Relaxed structures from a DFT study of these cases:
- atomic H on the Al-terminated RuAl(100) surface; 1.4 H atoms/nm²
- subsurface interstitial H under the Al-terminated RuAl(100) surface; 1.4 H atoms/nm²
- inward diffusion of H at the Al-terminated RuAl(100) surface; 1.4 H atoms/nm²
- outward diffusion of H at the Al-terminated RuAl(100) surface; 1.4 H atoms/nm²
- the transition state for diffusion of H into the Al-terminated RuAl(100) surface; 1.4 H atoms/nm²

They can include metastable forms, forms that only their symmetry keeps from distorting, and reference structures, such as a clean host or a free molecule. Many lattices were held, and may come from another functional. Learned potentials proposed many of the starting structures, and made any amorphous part.

A slab (40 Al, 1 H and 32 Ru atoms), relaxed in rev-vdW-DF2 with the first 24 atoms held:
73
Lattice="8.4615 0 0 0 8.4615 0 0 0 25.5" pbc="T T F"
Al 0 0 5.5
Al 4.231 0 5.5
Al 2.115 2.115 5.5
Al 6.346 2.115 5.5
Al 0 4.231 5.5
Al 4.231 4.231 5.5
Al 2.115 6.346 5.5
Al 6.346 6.346 5.5
Ru 2.115 0 6.996
Ru 6.346 0 6.996
Ru 0 2.115 6.996
Ru 4.231 2.115 6.996
Ru 2.115 4.231 6.996
Ru 6.346 4.231 6.996
Ru 0 6.346 6.996
Ru 4.231 6.346 6.996
Al 0 0 8.492
Al 4.231 0 8.492
Al 2.115 2.115 8.492
Al 6.346 2.115 8.492
Al 0 4.231 8.492
Al 4.231 4.231 8.492
Al 2.115 6.346 8.492
Al 6.346 6.346 8.492
Ru 2.115 0 9.986
Ru 6.346 0 9.987
Ru -0.001 2.116 9.986
Ru 4.232 2.116 9.986
Ru 2.116 4.231 9.987
Ru 6.346 4.231 9.989
Ru -0.001 6.345 9.987
Ru 4.232 6.345 9.987
Al -0.001 0 11.476
Al 4.232 0 11.476
Al 2.116 2.116 11.476
Al 6.346 2.115 11.478
Al 0.001 4.231 11.478
Al 4.231 4.231 11.478
Al 2.116 6.345 11.476
Al 6.346 6.346 11.478
Ru 2.116 0 12.961
Ru 6.347 0 12.969
Ru 4.233 2.117 12.972
Ru 8.46 2.118 12.972
Ru 2.116 4.231 12.969
Ru 6.346 4.231 12.991
Ru 4.233 6.344 12.973
Ru 8.46 6.344 12.972
Al 0.01 0 14.445
Al 4.221 0 14.445
Al 2.115 2.105 14.445
Al 2.115 6.356 14.445
Al 6.346 2.135 14.457
Al 4.25 4.231 14.457
Al 8.442 4.231 14.457
Al 6.346 6.327 14.457
Ru 2.115 0 16.005
Ru 6.345 0 15.957
Ru 4.231 2.116 16.033
Ru 8.461 2.116 16.032
Ru 2.115 4.231 15.957
Ru 0 6.346 16.032
Ru 4.231 6.346 16.032
Ru 6.347 4.231 16.151
Al 0.002 0 17.264
Al 4.228 0 17.265
Al 6.346 2.032 17.269
Al 2.115 2.113 17.265
Al 0.083 4.231 17.268
Al 4.148 4.231 17.268
Al 2.115 6.349 17.265
Al 6.346 6.429 17.268
H 6.352 4.238 17.84

A slab (40 Al, 1 H and 32 Ru atoms), relaxed in rev-vdW-DF2 with the first 24 atoms held:
73
Lattice="8.4615 0 0 0 8.4615 0 0 0 25.5" pbc="T T F"
Al 0 0 5.5
Al 4.231 0 5.5
Al 2.115 2.115 5.5
Al 6.346 2.115 5.5
Al 0 4.231 5.5
Al 4.231 4.231 5.5
Al 2.115 6.346 5.5
Al 6.346 6.346 5.5
Ru 2.115 0 6.996
Ru 6.346 0 6.996
Ru 0 2.115 6.996
Ru 4.231 2.115 6.996
Ru 2.115 4.231 6.996
Ru 6.346 4.231 6.996
Ru 0 6.346 6.996
Ru 4.231 6.346 6.996
Al 0 0 8.492
Al 4.231 0 8.492
Al 2.115 2.115 8.492
Al 6.346 2.115 8.492
Al 0 4.231 8.492
Al 4.231 4.231 8.492
Al 2.115 6.346 8.492
Al 6.346 6.346 8.492
Ru 2.115 0 9.987
Ru 6.346 0 9.987
Ru 0 2.115 9.987
Ru 4.231 2.115 9.987
Ru 2.115 4.231 9.987
Ru 6.346 4.231 9.987
Ru 0 6.346 9.987
Ru 4.231 6.346 9.987
Al 0 0 11.477
Al 4.23 0 11.477
Al 2.114 2.116 11.476
Al 6.346 2.116 11.476
Al -0.001 4.231 11.477
Al 4.23 4.231 11.477
Al 2.114 6.346 11.477
Al 6.346 6.346 11.476
Ru 2.116 0 12.967
Ru 6.345 0 12.967
Ru -0.001 2.115 12.968
Ru 4.23 2.115 12.967
Ru 2.116 4.231 12.968
Ru 6.344 4.231 12.968
Ru -0.001 6.348 12.968
Ru 4.23 6.348 12.967
Al 0 4.231 14.447
Al -0.001 0.001 14.46
Al 4.23 0.001 14.48
Al 2.119 2.111 14.455
Al 6.341 2.112 14.455
Al 4.23 4.231 14.46
Al 2.119 6.351 14.455
Al 6.341 6.351 14.455
Ru 2.133 0.001 16.014
Ru 6.326 0.001 16.014
Ru -0.001 2.118 15.998
Ru 4.23 2.097 16.015
Ru 2.112 4.232 15.998
Ru 6.347 4.232 15.997
Ru -0.001 6.345 15.997
Ru 4.23 6.366 16.014
Al 8.46 0.001 17.253
Al 2.121 2.11 17.267
Al 6.339 2.109 17.267
Al 4.23 4.232 17.253
Al 8.46 4.232 17.263
Al 2.121 6.353 17.267
Al 6.339 6.353 17.266
Al 4.23 0 17.564
H 4.229 8.459 19.188

A slab (40 Al, 1 H and 32 Ru atoms), relaxed in rev-vdW-DF2 with the first 24 atoms held:
73
Lattice="8.4615 0 0 0 8.4615 0 0 0 25.5" pbc="T T F"
Al 0 0 5.5
Al 4.231 0 5.5
Al 2.115 2.115 5.5
Al 6.346 2.115 5.5
Al 0 4.231 5.5
Al 4.231 4.231 5.5
Al 2.115 6.346 5.5
Al 6.346 6.346 5.5
Ru 2.115 0 6.996
Ru 6.346 0 6.996
Ru 0 2.115 6.996
Ru 4.231 2.115 6.996
Ru 2.115 4.231 6.996
Ru 6.346 4.231 6.996
Ru 0 6.346 6.996
Ru 4.231 6.346 6.996
Al 0 0 8.492
Al 4.231 0 8.492
Al 2.115 2.115 8.492
Al 6.346 2.115 8.492
Al 0 4.231 8.492
Al 4.231 4.231 8.492
Al 2.115 6.346 8.492
Al 6.346 6.346 8.492
Ru 2.115 0.001 9.989
Ru 6.346 0.001 9.984
Ru 4.232 2.117 9.987
Ru 8.46 2.117 9.987
Ru 2.115 4.231 9.984
Ru 6.346 4.231 9.989
Ru 4.232 6.345 9.987
Ru 8.46 6.345 9.987
Al 4.252 0.001 11.469
Al 8.439 0.001 11.469
Al 2.115 2.138 11.469
Al 6.346 2.118 11.484
Al 4.232 4.231 11.484
Al 8.459 4.232 11.484
Al 2.115 6.325 11.469
Al 6.346 6.345 11.484
Ru 2.114 0.001 12.903
Ru 6.346 0.002 12.976
Ru 0.009 2.107 12.985
Ru 4.221 2.107 12.985
Ru 2.115 4.233 12.976
Ru 6.346 4.232 12.974
Ru 0.009 6.357 12.985
Ru 4.222 6.356 12.984
Al 4.261 0.001 14.477
Al 8.434 0.001 14.478
Al 2.115 2.148 14.476
Al 6.346 2.118 14.464
Al 4.231 4.232 14.464
Al 8.459 4.233 14.464
Al 2.115 6.32 14.477
Al 6.346 6.346 14.464
H 2.136 0.02 14.575
Ru 6.346 0.002 16.036
Ru 0.005 2.111 16.033
Ru 4.224 2.111 16.033
Ru 2.115 4.233 16.036
Ru 6.346 4.233 16.011
Ru 0.005 6.353 16.034
Ru 4.224 6.354 16.033
Ru 2.114 0.001 16.26
Al 4.281 0.001 17.338
Al 8.409 0.002 17.339
Al 6.346 2.13 17.286
Al 2.115 2.168 17.338
Al 4.243 4.232 17.286
Al 8.448 4.232 17.287
Al 2.115 6.296 17.339
Al 6.345 6.335 17.286

A slab (40 Al, 1 H and 32 Ru atoms), relaxed in rev-vdW-DF2 with the first 24 atoms held:
73
Lattice="8.4615 0 0 0 8.4615 0 0 0 25.5" pbc="T T F"
Al 0 0 5.5
Al 4.231 0 5.5
Al 2.115 2.115 5.5
Al 6.346 2.115 5.5
Al 0 4.231 5.5
Al 4.231 4.231 5.5
Al 2.115 6.346 5.5
Al 6.346 6.346 5.5
Ru 2.115 0 6.996
Ru 6.346 0 6.996
Ru 0 2.115 6.996
Ru 4.231 2.115 6.996
Ru 2.115 4.231 6.996
Ru 6.346 4.231 6.996
Ru 0 6.346 6.996
Ru 4.231 6.346 6.996
Al 0 0 8.492
Al 4.231 0 8.492
Al 2.115 2.115 8.492
Al 6.346 2.115 8.492
Al 0 4.231 8.492
Al 4.231 4.231 8.492
Al 2.115 6.346 8.492
Al 6.346 6.346 8.492
Ru 2.117 0.001 9.987
Ru 0.001 2.117 9.987
Ru 4.231 2.115 9.985
Ru 2.115 4.231 9.985
Ru 6.345 4.23 9.987
Ru 4.23 6.345 9.987
Ru 8.459 6.349 9.989
Ru 6.349 8.458 9.989
Al 0.003 0.003 11.48
Al 4.245 0.002 11.472
Al 2.121 2.121 11.475
Al 6.344 2.101 11.472
Al 0.002 4.245 11.472
Al 4.226 4.226 11.475
Al 2.101 6.344 11.472
Al 6.344 6.344 11.48
Ru 2.14 0.002 12.957
Ru 0.002 2.141 12.957
Ru 4.235 2.111 12.976
Ru 2.111 4.235 12.976
Ru 6.344 4.206 12.957
Ru 4.206 6.344 12.957
Ru 8.454 6.354 12.991
Ru 6.353 8.454 12.991
Al 0.091 0.091 14.401
Al 6.255 6.256 14.401
Al 2.125 2.125 14.461
Al 6.35 2.114 14.464
Al 4.221 4.222 14.461
Al 8.457 4.233 14.464
Al 2.113 6.351 14.464
Al 4.233 8.458 14.464
H 7.404 7.404 15.283
Ru 4.24 2.106 16.035
Ru 8.46 2.113 16.025
Ru 2.106 4.241 16.035
Ru 6.348 4.234 16.025
Ru 4.233 6.348 16.025
Ru 2.113 8.46 16.025
Ru 6.334 0.012 16.072
Ru 0.012 6.334 16.073
Al 0.023 0.023 17.32
Al 2.12 2.121 17.278
Al 6.352 2.141 17.303
Al 4.226 4.226 17.278
Al 8.456 4.205 17.304
Al 6.323 6.324 17.32
Al 2.141 6.352 17.304
Al 4.205 8.456 17.303

A slab (40 Al, 1 H and 32 Ru atoms), relaxed in rev-vdW-DF2 with the first 24 atoms held:
73
Lattice="8.4615 0 0 0 8.4615 0 0 0 25.5" pbc="T T F"
Al 0 0 5.5
Al 4.231 0 5.5
Al 2.115 2.115 5.5
Al 6.346 2.115 5.5
Al 0 4.231 5.5
Al 4.231 4.231 5.5
Al 2.115 6.346 5.5
Al 6.346 6.346 5.5
Ru 2.115 0 6.996
Ru 6.346 0 6.996
Ru 0 2.115 6.996
Ru 4.231 2.115 6.996
Ru 2.115 4.231 6.996
Ru 6.346 4.231 6.996
Ru 0 6.346 6.996
Ru 4.231 6.346 6.996
Al 0 0 8.492
Al 4.231 0 8.492
Al 2.115 2.115 8.492
Al 6.346 2.115 8.492
Al 0 4.231 8.492
Al 4.231 4.231 8.492
Al 2.115 6.346 8.492
Al 6.346 6.346 8.492
Ru 2.116 -0.001 9.991
Ru 0 2.116 9.991
Ru 4.23 2.118 9.986
Ru 2.118 4.23 9.986
Ru 6.345 4.232 9.988
Ru 4.232 6.345 9.988
Ru 8.459 6.347 9.986
Ru 6.347 8.459 9.986
Al 4.246 0.003 11.471
Al 2.125 2.125 11.474
Al 6.331 2.112 11.472
Al 0.004 4.246 11.472
Al 4.234 4.234 11.485
Al 2.112 6.331 11.472
Al 6.343 6.343 11.485
Al 8.453 8.453 11.474
Ru 6.343 0 12.981
Ru 4.234 2.116 12.981
Ru 8.426 2.151 12.966
Ru 2.116 4.234 12.981
Ru 6.353 4.224 12.981
Ru -0.001 6.344 12.981
Ru 4.224 6.354 12.981
Ru 2.151 8.426 12.966
H 1.058 1.058 13.615
Al 4.241 0.003 14.483
Al 6.337 2.112 14.483
Al 2.192 2.191 14.52
Al 0.004 4.241 14.483
Al 4.238 4.237 14.474
Al 2.113 6.337 14.483
Al 6.34 6.34 14.474
Al 8.387 8.386 14.52
Ru 2.114 0.002 16.024
Ru 0.003 2.113 16.024
Ru 6.348 4.23 16.037
Ru 4.231 6.347 16.037
Ru 6.338 -0.001 16.061
Ru 4.24 2.116 16.06
Ru 2.117 4.24 16.06
Ru 0 6.338 16.061
Al 0.004 0.004 17.303
Al 2.113 2.112 17.302
Al 6.362 2.12 17.305
Al 4.237 4.236 17.305
Al 8.458 4.215 17.305
Al 6.342 6.341 17.305
Al 2.121 6.362 17.305
Al 4.216 8.457 17.305

A slab (40 Al, 1 H and 32 Ru atoms), relaxed in rev-vdW-DF2 with the first 24 atoms held:
73
Lattice="8.4615 0 0 0 8.4615 0 0 0 25.5" pbc="T T F"
Al 0 0 5.5
Al 4.231 0 5.5
Al 2.115 2.115 5.5
Al 6.346 2.115 5.5
Al 0 4.231 5.5
Al 4.231 4.231 5.5
Al 2.115 6.346 5.5
Al 6.346 6.346 5.5
Ru 2.115 0 6.996
Ru 6.346 0 6.996
Ru 0 2.115 6.996
Ru 4.231 2.115 6.996
Ru 2.115 4.231 6.996
Ru 6.346 4.231 6.996
Ru 0 6.346 6.996
Ru 4.231 6.346 6.996
Al 0 0 8.492
Al 4.231 0 8.492
Al 2.115 2.115 8.492
Al 6.346 2.115 8.492
Al 0 4.231 8.492
Al 4.231 4.231 8.492
Al 2.115 6.346 8.492
Al 6.346 6.346 8.492
Ru 2.115 0.002 9.992
Ru 6.346 0.013 9.978
Ru 0.004 2.114 9.99
Ru 4.23 2.116 9.992
Ru 2.117 4.227 9.99
Ru 6.348 4.225 9.992
Ru 0.006 6.344 9.993
Ru 4.218 6.347 9.978
Al 6.31 6.383 11.389
Al 4.232 -0.001 11.488
Al 8.46 0.005 11.481
Al 2.119 2.112 11.491
Al 6.351 2.096 11.477
Al 0.014 4.217 11.478
Al 4.226 4.232 11.481
Al 2.135 6.342 11.477
Ru 0.003 2.109 12.987
Ru 4.24 2.116 12.983
Ru 2.122 4.228 12.987
Ru 6.326 4.176 12.989
H 6.971 5.722 12.97
Ru 4.243 6.343 12.988
Ru 0.055 6.366 12.989
Ru 6.35 8.45 12.988
Ru 2.116 8.452 12.983
Al 0.002 0.006 14.484
Al 4.229 0.003 14.478
Al 2.121 2.11 14.476
Al 6.348 2.093 14.491
Al 0.013 4.219 14.485
Al 4.226 4.23 14.484
Al 2.138 6.345 14.491
Al 6.309 6.384 14.564
Ru 2.116 0 16.046
Ru 0.001 2.114 16.043
Ru 4.232 2.116 16.045
Ru 2.117 4.231 16.043
Ru 6.348 4.233 16.039
Ru 8.46 6.346 16.038
Ru 6.345 0.006 16.065
Ru 4.226 6.348 16.065
Al 4.225 0.006 17.312
Al 2.115 2.117 17.301
Al 6.348 2.126 17.309
Al 0.001 4.231 17.3
Al 4.233 4.227 17.305
Al 2.105 6.345 17.309
Al 6.351 6.343 17.322
Al 0.005 8.46 17.305

A slab (40 Al, 1 H and 32 Ru atoms), relaxed in rev-vdW-DF2 with the first 24 atoms held:
73
Lattice="8.4615 0 0 0 8.4615 0 0 0 25.5" pbc="T T F"
Al 0 0 5.5
Al 4.231 0 5.5
Al 2.115 2.115 5.5
Al 6.346 2.115 5.5
Al 0 4.231 5.5
Al 4.231 4.231 5.5
Al 2.115 6.346 5.5
Al 6.346 6.346 5.5
Ru 2.115 0 6.996
Ru 6.346 0 6.996
Ru 0 2.115 6.996
Ru 4.231 2.115 6.996
Ru 2.115 4.231 6.996
Ru 6.346 4.231 6.996
Ru 0 6.346 6.996
Ru 4.231 6.346 6.996
Al 0 0 8.492
Al 4.231 0 8.492
Al 2.115 2.115 8.492
Al 6.346 2.115 8.492
Al 0 4.231 8.492
Al 4.231 4.231 8.492
Al 2.115 6.346 8.492
Al 6.346 6.346 8.492
Ru 2.116 -0.001 9.986
Ru 6.344 0 9.987
Ru 4.232 2.115 9.985
Ru 8.459 2.118 9.992
Ru 2.115 4.233 9.987
Ru 6.347 4.23 9.987
Ru 0 6.345 9.985
Ru 4.231 6.346 9.987
Al 2.127 2.119 11.465
Al 6.332 2.116 11.476
Al 0 4.245 11.476
Al 4.233 4.235 11.48
Al 2.119 6.348 11.481
Al 6.342 6.344 11.48
Al 8.458 8.45 11.465
Al 4.229 8.458 11.482
Ru 0.008 2.108 12.935
Ru 2.107 0.009 12.979
Ru 6.349 0.002 12.979
Ru 4.215 2.117 12.967
Ru 2.113 4.228 12.979
Ru 6.35 4.227 12.982
Ru 4.231 6.346 12.975
Ru 8.461 6.362 12.967
Al 2.131 2.116 14.477
Al 6.253 2.096 14.461
H 8.112 2.465 14.536
Al 4.229 4.233 14.464
Al 0.02 4.324 14.461
Al 6.345 6.348 14.464
Al 2.118 6.353 14.463
Al 0 8.446 14.477
Al 4.224 8.459 14.463
Ru 2.111 0.004 16.037
Ru 6.348 0.002 16.031
Ru 4.225 2.116 16.042
Ru 2.114 4.229 16.031
Ru 6.351 4.226 16.031
Ru 4.231 6.346 16.019
Ru -0.001 6.352 16.042
Ru 0.009 2.106 16.154
Al 2.147 2.119 17.326
Al 6.321 2.114 17.31
Al 4.234 4.241 17.288
Al 0.001 4.256 17.31
Al 2.125 6.346 17.288
Al 6.336 6.344 17.288
Al 8.458 8.429 17.326
Al 4.231 8.452 17.288

A slab (40 Al, 1 H and 32 Ru atoms), relaxed in rev-vdW-DF2 with the first 24 atoms held:
73
Lattice="8.4615 0 0 0 8.4615 0 0 0 25.5" pbc="T T F"
Al 0 0 5.5
Al 4.231 0 5.5
Al 2.115 2.115 5.5
Al 6.346 2.115 5.5
Al 0 4.231 5.5
Al 4.231 4.231 5.5
Al 2.115 6.346 5.5
Al 6.346 6.346 5.5
Ru 2.115 0 6.996
Ru 6.346 0 6.996
Ru 0 2.115 6.996
Ru 4.231 2.115 6.996
Ru 2.115 4.231 6.996
Ru 6.346 4.231 6.996
Ru 0 6.346 6.996
Ru 4.231 6.346 6.996
Al 0 0 8.492
Al 4.231 0 8.492
Al 2.115 2.115 8.492
Al 6.346 2.115 8.492
Al 0 4.231 8.492
Al 4.231 4.231 8.492
Al 2.115 6.346 8.492
Al 6.346 6.346 8.492
Ru 2.115 0.001 9.986
Ru 6.345 -0.001 9.986
Ru 0.001 2.116 9.986
Ru 4.231 2.114 9.986
Ru 2.116 4.231 9.988
Ru 6.347 4.23 9.986
Ru 4.23 6.346 9.988
Ru 8.46 6.347 9.986
Al 0 0 11.474
Al 2.118 2.118 11.476
Al 6.346 2.115 11.474
Al 0.002 4.234 11.476
Al 4.234 4.228 11.475
Al 2.112 6.349 11.475
Al 6.344 6.343 11.476
Al 4.228 8.46 11.476
Ru 2.114 0.001 12.97
Ru 0.004 2.12 12.962
Ru 4.232 2.115 12.97
Ru 2.125 4.24 12.979
Ru 6.347 4.23 12.969
Ru -0.001 6.348 12.97
Ru 4.221 6.337 12.979
Ru 6.342 8.458 12.962
Al 8.453 0.009 14.438
Al 2.119 2.143 14.445
Al 6.355 2.107 14.438
Al 0.028 4.234 14.445
Al 6.319 6.344 14.445
Al 4.228 8.435 14.445
Al 4.232 4.23 14.467
Al 2.114 6.347 14.467
Ru 2.112 0.031 15.987
Ru 0.018 2.134 16.001
Ru 4.235 2.086 15.987
Ru 6.378 4.227 15.986
Ru 8.432 6.35 15.987
Ru 6.329 8.444 16.001
Ru 2.146 4.261 16.127
Ru 4.202 6.317 16.126
Al 8.432 0.03 17.243
Al 6.377 2.086 17.243
H 3.174 5.289 17.182
Al 4.223 0.001 17.283
Al 2.124 2.115 17.283
Al 4.42 4.044 17.338
Al 0 4.239 17.284
Al 6.348 6.339 17.283
Al 1.928 6.536 17.339

A slab (40 Al, 1 H and 32 Ru atoms), relaxed in rev-vdW-DF2 with the first 24 atoms held:
73
Lattice="8.4615 0 0 0 8.4615 0 0 0 25.5" pbc="T T F"
Al 0 0 5.5
Al 4.231 0 5.5
Al 2.115 2.115 5.5
Al 6.346 2.115 5.5
Al 0 4.231 5.5
Al 4.231 4.231 5.5
Al 2.115 6.346 5.5
Al 6.346 6.346 5.5
Ru 2.115 0 6.996
Ru 6.346 0 6.996
Ru 0 2.115 6.996
Ru 4.231 2.115 6.996
Ru 2.115 4.231 6.996
Ru 6.346 4.231 6.996
Ru 0 6.346 6.996
Ru 4.231 6.346 6.996
Al 0 0 8.492
Al 4.231 0 8.492
Al 2.115 2.115 8.492
Al 6.346 2.115 8.492
Al 0 4.231 8.492
Al 4.231 4.231 8.492
Al 2.115 6.346 8.492
Al 6.346 6.346 8.492
Ru 2.118 0 9.989
Ru 6.345 0 9.984
Ru -0.001 2.118 9.987
Ru 4.232 2.116 9.987
Ru 2.116 4.231 9.985
Ru 6.346 4.231 9.989
Ru -0.001 6.345 9.986
Ru 4.232 6.346 9.987
Al 4.25 0 11.474
Al 8.442 0.001 11.464
Al 2.117 2.135 11.47
Al 6.347 2.119 11.483
Al 4.233 4.232 11.483
Al 8.46 4.232 11.484
Al 2.117 6.328 11.47
Al 6.347 6.344 11.483
Ru 2.108 0.001 12.911
Ru 6.359 0.002 12.972
Ru 0.009 2.109 12.983
Ru 4.225 2.11 12.983
Ru 2.116 4.232 12.975
Ru 6.347 4.232 12.975
Ru 0.009 6.356 12.983
Ru 4.225 6.354 12.983
Al 4.303 0.001 14.466
Al 8.447 0.002 14.48
Al 2.113 2.148 14.474
Al 6.349 2.119 14.463
Al -0.001 4.233 14.463
Al 4.232 4.233 14.464
Al 2.113 6.318 14.475
Al 6.349 6.347 14.463
H 2.369 0.003 14.564
Ru 6.351 0.002 16.039
Ru 0.005 2.113 16.032
Ru 4.227 2.113 16.032
Ru 2.116 4.233 16.036
Ru 6.346 4.233 16.013
Ru 0.006 6.353 16.032
Ru 4.227 6.353 16.032
Ru 2.109 0.003 16.23
Al 4.272 0.002 17.326
Al 8.414 0.002 17.339
Al 6.347 2.13 17.287
Al 2.117 2.162 17.332
Al 4.243 4.233 17.286
Al 8.45 4.233 17.286
Al 2.117 6.304 17.332
Al 6.347 6.336 17.286
